Relaxed surfaces of Li2BaAu3 (Cmcm)

Miller indices refer to the conventional cell with roughly a = 11.2 Å, b = 8.9 Å, c = 5.5 Å. A slab's termination, or an adsorbate's site, needn't be the most stable one. Unless it was free, the lattice is the bulk crystal's, which may come from another functional.

A (312) slab (30 Au, 10 Ba and 20 Li atoms), relaxed in r2SCAN+rVV10:
60
Lattice="8.8521 0 0 3.0848 13.8876 0 0 0 25.5509" pbc="T T F"
Ba 5.92 7.562 8.133
Li 6.492 3.673 8.241
Li 3.779 10.838 8.162
Au 6.418 11.188 8.291
Li 8.179 13.475 8.399
Au 4.241 2.025 8.517
Li 2.3 6.614 8.491
Au 10.764 12.693 8.509
Au 4.211 4.831 8.719
Au 8.71 6.087 9.028
Ba 9.255 9.884 9.35
Au 7.018 1.409 9.413
Ba 1.508 0.367 9.937
Au 3.441 8.673 9.886
Au 1.92 4.432 10.324
Li 8.301 3.511 10.403
Au 6.438 5.34 10.532
Li 5.445 10.434 10.463
Au 3.044 11.353 10.777
Au 7.411 12.31 10.752
Li 3.887 6.295 10.85
Li 9.863 13.147 10.905
Au 6.012 8.058 11.36
Ba 4.764 2.708 11.528
Au 7.85 1.306 12.243
Ba 9.132 6.786 12.152
Li 1.132 3.267 12.544
Li 7.142 10.157 12.534
Au 9.643 10.875 12.457
Au 5.239 12.064 12.557
Au 7.48 4.02 12.994
Li 5.578 5.927 13.017
Li 11.588 12.818 13.007
Au 3.076 5.21 13.094
Au 1.785 0.89 13.307
Ba 3.588 9.299 13.399
Ba 7.956 13.376 14.023
Au 6.707 8.026 14.191
Li 2.857 2.938 14.646
Li 8.832 9.789 14.7
Au 5.308 3.775 14.799
Au 9.675 4.732 14.773
Au 6.281 10.745 15.019
Li 7.274 5.651 15.088
Li 4.418 12.573 15.148
Au 10.799 11.653 15.227
Ba 8.126 1.83 15.614
Au 9.278 7.411 15.665
Au 2.617 0.788 16.138
Ba 3.464 6.201 16.201
Au 4.009 9.997 16.523
Au 8.509 11.254 16.832
Au 5.394 0.172 17.034
Au 1.955 3.392 17.041
Li 10.42 9.47 17.06
Li 4.54 2.61 17.152
Au 6.301 4.896 17.26
Li 6.227 12.412 17.31
Li 8.94 5.247 17.389
Ba 6.799 8.523 17.418

A (421) slab (30 Au, 10 Ba and 20 Li atoms), relaxed in r2SCAN+rVV10:
60
Lattice="8.8521 0 0 2.2509 13.708 0 0 0 26.0825" pbc="T T F"
Au 7.198 8.9 8.048
Li 2.428 10.544 8.074
Au 2.762 1.136 8.171
Li 3.497 5.601 8.321
Ba 7.443 12.269 8.28
Au 4.83 10.196 8.941
Li 5.295 7.572 9.241
Au 2.769 8.021 9.192
Li 4.012 12.695 9.184
Ba 8.706 6.463 9.574
Au 9.383 9.77 9.585
Au 2.976 3.536 9.673
Au 5.599 4.966 9.95
Au 10.397 12.434 9.978
Ba 8.79 2.03 10.137
Li 3.471 0.796 10.483
Li 6.86 9.454 10.55
Au 5.939 0.219 11.045
Li 5.098 2.713 11.207
Au 6.004 11.836 11.185
Li 8.514 11.301 11.606
Au 6.305 7.223 11.694
Ba 3.134 10.103 11.795
Au 3.752 13.431 11.786
Ba 3.156 5.839 12.11
Au 8.936 8.616 12.126
Au 2.576 2.443 12.293
Li 6.729 4.595 12.319
Li 10.148 13.198 12.675
Au 9.166 3.985 13.011
Au 7.07 1.956 13.072
Li 8.339 6.451 13.408
Li 0.655 1.346 13.764
Au 4.808 3.497 13.79
Ba 4.228 0.102 13.973
Au 9.551 11.033 13.957
Au 5.882 6.218 14.296
Ba 6.5 9.545 14.287
Au 3.33 12.426 14.388
Li 9.972 8.347 14.476
Li 2.285 3.228 14.875
Au 3.63 7.813 14.897
Au 1.444 5.721 15.037
Li 2.775 10.195 15.533
Li 3.912 5.145 15.6
Ba 7.446 3.911 15.946
Au 1.784 0.975 16.132
Au 8.089 7.215 16.104
Au 4.407 2.404 16.409
Au 9.104 9.879 16.497
Ba 9.78 13.186 16.509
Li 4.339 12.077 16.841
Li 5.622 6.954 16.898
Au 6.866 11.628 16.89
Au 4.805 9.453 17.141
Li 3.887 0.34 17.762
Ba 2.192 7.38 17.803
Au 4.622 4.805 17.912
Li 7.207 9.104 18.009
Au 2.437 10.749 18.035

A (111) slab (18 Au, 6 Ba and 12 Li atoms), relaxed in r2SCAN+rVV10:
36
Lattice="7.0183 0 0 1.5637 8.7129 0 0 0 27.0693" pbc="T T F"
Li 5.451 2.197 7.756
Au 3.883 4.422 8.112
Au 6.674 4.511 8.051
Li 1.797 5.986 8.22
Au 8.576 8.683 8.315
Ba 5.283 7.41 9.084
Ba 1.692 2.544 9.648
Li 5.28 3.869 10.171
Au 5.536 1.332 10.363
Li 1.754 7.707 10.604
Au 7.404 5.501 10.666
Au 3.205 5.355 10.826
Au 3.808 7.981 12.131
Au 6.637 7.903 12.182
Au 6.826 3.298 12.343
Li 5.3 5.596 12.298
Li 0.152 0.739 12.656
Ba 3.78 2.136 13.261
Ba 1.675 5.853 13.808
Li 5.302 7.25 14.413
Au 5.647 4.69 14.727
Li 7.173 2.392 14.771
Au 1.647 0.007 14.938
Au 5.836 0.086 14.887
Au 2.25 2.633 16.243
Au 5.069 2.488 16.403
Li 3.701 0.282 16.466
Au 6.937 6.657 16.706
Li 7.193 4.119 16.898
Ba 3.763 5.444 17.421
Ba 0.172 0.579 17.985
Li 3.658 2.003 18.849
Au 5.461 8.018 18.755
Au 5.799 3.477 19.019
Au 1.571 3.566 18.958
Li 7.021 5.792 19.313

A (110) slab (12 Au, 4 Ba and 8 Li atoms), relaxed in r2SCAN+rVV10:
24
Lattice="5.3947 0 0 0 7.0183 0 0 0 29.8405" pbc="T T F"
Au 4.046 0.058 8.054
Ba 4.046 3.32 9.427
Li 0.013 6.855 10.107
Li 2.684 6.855 10.107
Au 1.349 1.936 11.042
Au 1.349 4.775 11.03
Au 4.046 1.226 11.954
Au 4.046 5.397 12.077
Li 2.713 3.319 12.911
Li 5.379 3.319 12.911
Ba 1.349 6.897 13.623
Au 4.046 1.729 14.748
Au 1.349 2.962 15.093
Ba 4.046 4.812 16.217
Li 0.016 1.372 16.929
Li 2.682 1.372 16.929
Au 1.349 6.312 17.764
Au 1.349 3.465 17.886
Au 4.046 2.755 18.799
Au 4.046 6.934 18.811
Li 2.711 4.854 19.733
Li 5.381 4.854 19.733
Ba 1.349 1.371 20.413
Au 1.349 4.633 21.786

A (132) slab (36 Au, 12 Ba and 24 Li atoms), relaxed in r2SCAN+rVV10:
72
Lattice="8.8521 0 0 0.8082 15.0158 0 0 0 27.3842" pbc="T T F"
Ba 2.343 10.429 8.267
Au 0.879 13.678 8.254
Li 3.461 14.17 8.312
Li 3.1 6.553 8.378
Au 5.523 5.819 8.508
Au 3.788 1.455 8.784
Li 5.744 3.291 8.925
Li 6.2 10.729 8.988
Au 4.927 8.439 9.134
Au 3.239 4.146 9.403
Au 8.553 11.556 9.84
Ba 6.887 14.402 9.806
Ba 0.671 2.023 9.923
Au 7.678 4.989 9.995
Au 4.259 12.296 10.032
Li 1.303 5.678 10.351
Li 1.841 13.224 10.483
Au 2.439 8.023 10.573
Li 4.466 9.881 11.141
Li 4.115 2.319 11.204
Au 3.872 14.884 11.169
Au 1.967 10.736 11.425
Au 6.602 2.776 11.494
Ba 4.844 5.891 11.636
Ba 8.136 8.643 11.753
Au 6.413 11.681 11.769
Au 2.17 3.875 12.196
Li 8.553 4.77 12.349
Li 8.915 12.339 12.357
Au 1.158 14.698 12.462
Au 1.733 6.549 13.038
Li 2.441 1.408 13.155
Li 2.848 8.929 13.17
Au 8.786 2.344 13.28
Au 5.302 9.609 13.579
Ba 3.611 12.551 13.593
Ba 6.075 0.286 13.791
Au 4.384 3.228 13.805
Au 0.9 10.493 14.104
Li 6.838 3.909 14.214
Li 7.245 11.429 14.23
Au 7.953 6.288 14.346
Au 9.336 13.155 14.922
Li 0.771 0.498 15.027
Li 1.133 8.067 15.035
Au 7.516 8.962 15.188
Au 3.273 1.157 15.615
Ba 1.55 4.194 15.631
Ba 4.842 6.946 15.749
Au 3.084 10.061 15.891
Au 7.719 2.101 15.959
Li 5.22 2.956 16.243
Li 5.571 10.518 16.18
Au 6.622 12.968 16.215
Au 7.247 4.814 16.811
Li 8.653 14.629 16.902
Li 8.383 7.159 17.034
Au 5.427 0.541 17.352
Au 2.008 7.848 17.389
Au 1.133 1.281 17.544
Ba 9.015 10.814 17.461
Ba 3.607 13.45 17.579
Au 6.447 8.691 17.981
Au 4.759 4.398 18.25
Li 3.486 2.108 18.396
Li 3.942 9.546 18.459
Au 5.898 11.382 18.6
Au 4.163 7.018 18.876
Li 6.586 6.284 19.006
Ba 7.343 2.408 19.117
Li 7.034 13.683 19.072
Au 0.763 14.175 19.131

A (101) slab (30 Au, 10 Ba and 20 Li atoms), relaxed in r2SCAN+rVV10:
60
Lattice="8.75 0 0 0 12.2296 0 0 0 27.3897" pbc="T T F"
Au 5.842 3.856 8.267
Au 7.283 9.971 8.267
Li 8.364 0.102 8.466
Li 4.761 6.217 8.466
Au 8.333 2.769 8.847
Li 8.33 5.368 8.844
Au 4.792 8.884 8.847
Li 4.795 11.483 8.844
Ba 2.802 2.817 9.015
Ba 1.573 8.932 9.015
Au 6.136 1.272 9.782
Au 6.989 7.386 9.782
Au 2.57 5.957 10.257
Au 1.805 12.072 10.257
Li 8.733 1.514 11.018
Li 4.392 7.629 11.018
Au 0.617 4.157 11.186
Au 3.758 10.272 11.186
Ba 6.039 4.271 11.405
Ba 7.087 10.386 11.405
Li 4.31 0.582 11.458
Li 0.065 6.696 11.458
Au 2.415 2.223 12.248
Au 1.96 8.338 12.248
Au 6.749 1.215 12.699
Au 6.376 7.33 12.699
Li 8.735 2.766 13.436
Li 4.39 8.881 13.436
Ba 2.649 5.354 13.695
Au 8.192 5.354 13.695
Ba 1.726 11.469 13.695
Au 4.933 11.469 13.695
Li 4.39 1.828 13.954
Li 8.735 7.943 13.954
Au 6.376 3.379 14.691
Au 6.749 9.493 14.691
Au 1.96 2.371 15.141
Au 2.415 8.485 15.141
Li 0.065 4.012 15.931
Li 4.31 10.127 15.931
Ba 7.087 0.323 15.985
Ba 6.039 6.438 15.985
Au 3.758 0.437 16.204
Au 0.617 6.552 16.204
Li 4.392 3.08 16.371
Li 8.733 9.195 16.371
Au 2.57 4.752 17.133
Au 1.805 10.867 17.133
Au 6.989 3.322 17.608
Au 6.136 9.437 17.608
Ba 1.573 1.777 18.375
Ba 2.802 7.891 18.375
Au 4.792 1.825 18.542
Li 8.33 5.341 18.546
Au 8.333 7.939 18.542
Li 4.795 11.455 18.546
Li 4.761 4.492 18.924
Li 8.364 10.607 18.924
Au 7.283 0.738 19.123
Au 5.842 6.852 19.123

A (120) slab (36 Au, 12 Ba and 24 Li atoms), relaxed in r2SCAN+rVV10 with the first 29 atoms held:
72
Lattice="5.3947 0 0 0 23.6306 0 0 0 29.4886" pbc="T T F"
Ba 1.349 19.391 12.917
Au 1.349 9.86 13.021
Au 4.046 13.456 12.985
Li 0 15.743 13.266
Li 2.697 15.743 13.266
Au 4.046 21.501 13.46
Au 1.349 22.758 13.453
Li 0 4.885 13.648
Li 2.697 4.885 13.648
Au 1.349 7.172 13.929
Au 4.046 10.768 13.892
Ba 4.046 1.238 13.996
Ba 1.349 12.673 14.949
Au 4.046 6.738 15.017
Au 1.349 3.143 15.053
Li 0 9.025 15.298
Li 2.697 9.025 15.298
Au 4.046 14.783 15.492
Au 1.349 16.041 15.485
Li 0 21.798 15.68
Li 2.697 21.798 15.68
Au 4.046 4.05 15.924
Au 1.349 0.455 15.961
Ba 4.046 18.151 16.028
Au 4.046 0.021 17.049
Ba 1.349 5.955 16.981
Au 1.349 20.056 17.085
Li 0 2.308 17.33
Li 2.697 2.308 17.33
Ba 4.046 21.862 8.103
Au 1.349 23.486 9.196
Li 0.046 18.427 9.621
Li 2.651 18.427 9.621
Au 1.349 20.677 9.73
Ba 4.046 14.818 10.05
Au 4.046 0.763 10.177
Ba 1.349 2.56 10.93
Au 4.046 20.251 10.881
Au 1.349 16.616 10.994
Li 0.009 22.51 11.299
Li 2.689 22.51 11.299
Au 4.046 4.476 11.495
Au 1.349 5.703 11.493
Li 0.039 11.624 11.699
Li 2.658 11.624 11.699
Au 1.349 13.875 11.778
Au 4.046 17.538 11.822
Ba 4.046 7.875 11.958
Au 4.046 8.146 17.53
Au 1.349 9.312 17.582
Li 2.71 15.098 17.737
Li 5.382 15.098 17.737
Au 4.046 20.95 17.821
Au 1.349 17.365 17.999
Ba 4.046 11.49 18.095
Au 4.046 16.965 19.105
Ba 1.349 22.836 19.104
Au 1.349 13.426 19.281
Li 2.708 19.281 19.322
Li 5.384 19.281 19.322
Au 4.046 1.713 19.408
Au 1.349 2.384 19.506
Li 2.718 8.497 19.745
Li 5.374 8.497 19.745
Au 4.046 14.285 20.023
Au 1.349 10.667 20.14
Au 4.046 10.327 21.026
Ba 1.349 16.371 21.081
Li 2.714 12.521 21.379
Li 5.378 12.521 21.379
Au 4.046 18.695 21.418
Au 1.349 19.612 21.424

A (131) slab (30 Au, 10 Ba and 20 Li atoms), relaxed in r2SCAN+rVV10 with the first 21 atoms held:
60
Lattice="8.8521 0 0 3.5164 11.7132 0 0 0 28.5094" pbc="T T F"
Au 8.952 9.46 12.032
Au 6.73 11.37 12.278
Ba 2.789 7.41 12.594
Au 9.209 5.024 12.71
Li 6.46 8.742 12.662
Li 4.062 2.111 12.897
Au 11.201 10.81 13.114
Au 6.529 1.778 13.693
Li 4.816 10.477 13.911
Li 2.418 3.847 14.146
Au 8.521 7.565 14.098
Ba 6.088 5.178 14.214
Au 2.148 1.219 14.53
Au 8.778 3.128 14.776
Ba 8.354 10.882 15.093
Li 8.508 0.5 15.16
Au 5.921 8.495 15.208
Li 9.626 5.582 15.395
Au 4.397 2.569 15.613
Au 3.242 5.25 16.192
Li 6.864 2.236 16.409
Li 5.387 6.446 7.889
Li 2.926 3.509 8.73
Au 7.746 6.586 8.907
Li 3.645 8.548 9.11
Ba 7.357 10.051 9.301
Au 6.383 0.867 9.406
Au 3.389 5.956 9.432
Au 10.064 7.91 9.789
Li 9.753 5.272 10.036
Au 3.75 1.623 10.279
Ba 6.053 4.032 10.382
Li 10.908 10.397 10.396
Au 5.59 7.372 10.573
Au 4.483 9.953 11.219
Au 2.862 4.092 11.518
Li 8.094 7.002 11.46
Li 5.704 0.356 11.742
Ba 0.537 1.602 11.66
Li 7.963 7.324 16.616
Ba 2.825 8.667 16.736
Au 5.261 11.127 16.721
Au 7.741 4.711 17.001
Au 5.475 6.607 17.262
Li 5.252 3.972 17.579
Au 8.033 0.267 17.713
Ba 1.567 2.746 17.664
Li 6.342 9.098 17.886
Au 9.961 6.105 18.112
Au 8.848 8.707 18.596
Li 3.528 5.694 18.935
Au 7.189 2.712 18.969
Ba 5.051 0.256 19.266
Li 4.696 10.838 19.441
Au 4.426 8.09 19.591
Au 11.135 10.002 19.668
Au 4.543 3.493 19.9
Ba 7.082 6.014 19.968
Li 10.744 7.57 20.24
Au 6.772 9.468 20.366

A (510) slab (30 Au, 10 Ba and 20 Li atoms), relaxed in r2SCAN+rVV10:
60
Lattice="5.3947 0 0 0 22.5529 0 0 0 25.6307" pbc="T T F"
Ba 4.046 16.846 8.182
Au 1.349 14.691 8.316
Au 1.349 2.511 8.527
Au 1.349 8.125 8.453
Au 4.046 13.613 8.543
Li 2.721 0.311 8.577
Li 5.371 0.311 8.577
Li 0.015 4.706 8.655
Li 2.682 4.706 8.655
Ba 1.349 11.505 8.994
Au 4.046 20.591 9.171
Au 4.046 2.414 9.479
Au 1.349 21.2 9.956
Ba 4.046 8.211 10.167
Au 1.349 16.815 10.227
Au 1.349 6.07 10.461
Li 2.703 14.499 10.606
Li 5.389 14.499 10.606
Li 0.034 18.999 10.721
Li 2.663 18.999 10.721
Au 4.046 4.96 10.882
Au 4.046 12.016 10.952
Au 4.046 16.638 11.44
Ba 1.349 2.96 11.654
Ba 4.046 22.239 12.01
Au 1.349 12.804 12.066
Au 1.349 8.391 12.197
Li 2.713 10.601 12.737
Li 5.38 10.601 12.737
Au 1.349 20.262 12.654
Li 0.015 6.135 12.894
Li 2.682 6.135 12.894
Au 4.046 19.028 12.976
Au 4.046 8.345 13.433
Au 4.046 3.933 13.565
Ba 1.349 17.05 13.621
Ba 4.046 13.777 13.977
Au 1.349 0.099 14.191
Au 1.349 4.72 14.679
Au 1.349 11.776 14.749
Li 2.732 20.29 14.91
Li 5.36 20.29 14.91
Li 0.005 2.237 15.025
Li 2.692 2.237 15.025
Au 4.046 10.666 15.17
Au 4.046 22.475 15.404
Ba 1.349 8.525 15.464
Au 4.046 18.089 15.674
Au 1.349 14.323 16.152
Au 1.349 18.698 16.459
Ba 4.046 5.231 16.637
Li 2.712 12.031 16.976
Li 5.38 12.031 16.976
Au 1.349 3.123 17.088
Au 4.046 14.226 17.104
Li 0.024 16.425 17.054
Li 2.674 16.425 17.054
Au 4.046 8.612 17.178
Au 4.046 2.046 17.314
Ba 1.349 22.443 17.449
